Relaxed surfaces of Co3H (P63/mmc)

Miller indices refer to the conventional cell with roughly a = 2.5 Å, c = 12.1 Å. A slab's termination, or an adsorbate's site, needn't be the most stable one. Unless it was free, the lattice is the bulk crystal's, which may come from another functional.

A (0001) slab (6 Co and 2 H atoms, net moment 10.3 μB), relaxed in r2SCAN with the first 3 atoms held:
8
Lattice="2.5315 0 0 -1.2658 2.1924 0 0 0 25.1179" pbc="T T F"
Co 0 1.462 12.018
H 0 0 13.1
Co 1.266 0.731 14.183
H 0 0 7.226
Co 0 1.462 8.086
Co 1.266 0.731 10.057
Co 0 1.462 16.168
Co 1.266 0.731 18.067
